Relaxed crystal structures

Ba2Ge17 (Fd-3m), relaxed in r2SCAN:
{"group": "Fd-3m", "origin": 2, "cell": {"a": 15.893}, "sites": [["Ba", "16c", 0, 0, 0], ["Ge", "8a", 0.125, 0.125, 0.125], ["Ge", "32e", 0.2198, 0.2198, 0.2198], ["Ge", "96g", 0.1824, 0.1824, 0.3719]]}

Ba2Ga4Ge13 (Fd-3m), no spin, relaxed in r2SCAN:
{"group": "Fd-3m", "origin": 2, "cell": {"a": 15.563}, "sites": [["Ba", "16c", 0, 0, 0], ["Ge", "8a", 0.125, 0.125, 0.125], ["Ga", "32e", 0.2183, 0.2183, 0.2183], ["Ge", "96g", 0.1832, 0.1832, 0.3717]]}

Ba4Zn5Ge29 (F-43m), relaxed in r2SCAN:
{"group": "F-43m", "cell": {"a": 15.564}, "sites": [["Ba", "16e", 0.8725, 0.8725, 0.8725], ["Zn", "4a", 0, 0, 0], ["Ge", "4d", 0.75, 0.75, 0.75], ["Ge", "16e", 0.0918, 0.0918, 0.0918], ["Zn", "16e", 0.6562, 0.6562, 0.6562], ["Ge", "48h", 0.0601, 0.0601, 0.2471], ["Ge", "48h", 0.6926, 0.6926, 0.5056]]}

Ba2Au2Ge15 (I-4), relaxed in r2SCAN:
{"group": "I-4", "cell": {"a": 11.01, "c": 15.949}, "sites": [["Ba", "8g", 0.748, 0.0031, 0.8804], ["Ge", "2a", 0, 0, 0], ["Ge", "2c", 0, 0.5, 0.25], ["Ge", "8g", 0.1917, -0.0017, 0.095], ["Ge", "8g", 0.3086, 0.0017, 0.6604], ["Ge", "8g", 0.115, -0.0032, 0.2436], ["Au", "8g", 0.3074, 0.19, 0.0583], ["Ge", "8g", 0.3059, 0.8059, 0.0545], ["Ge", "8g", 0.3834, -0.0034, 0.5081], ["Ge", "8g", 0.1938, 0.1951, 0.6928], ["Ge", "8g", 0.1921, 0.8075, 0.6917]]}

Ba3Cu3Ge20 (Pm-3n), relaxed in r2SCAN:
{"group": "Pm-3n", "cell": {"a": 10.607}, "sites": [["Ba", "6d", 0.25, 0.5, 0], ["Cu", "6c", 0.25, 0, 0.5], ["Ge", "16i", 0.1819, 0.1819, 0.1819], ["Ge", "24k", 0, 0.3151, 0.1188]]}
